Relaxed crystal structures

CrTe2 (P-3m1), relaxed in r2SCAN+D3:
{"group": "P-3m1", "cell": {"a": 3.827, "c": 6.08}, "sites": [["Cr", "1a", 0, 0, 0], ["Te", "2d", "1/3", "2/3", 0.253]]}

NbSe5 (P-1), relaxed in r2SCAN+rVV10:
{"group": "P-1", "cell": {"a": 6.574, "b": 6.983, "c": 7.567, "alpha": 96.55, "beta": 96.56, "gamma": 117.8}, "sites": [["Nb", "2i", 0.123, 0.2414, -0.0014], ["Se", "2i", 0.3291, 0.02, 0.1008], ["Se", "2i", 0.0984, 0.0658, 0.2952], ["Se", "2i", 0.5397, 0.567, 0.2049], ["Se", "2i", 0.9768, 0.4866, 0.2135], ["Se", "2i", 0.3534, 0.6967, 0.4011]]}
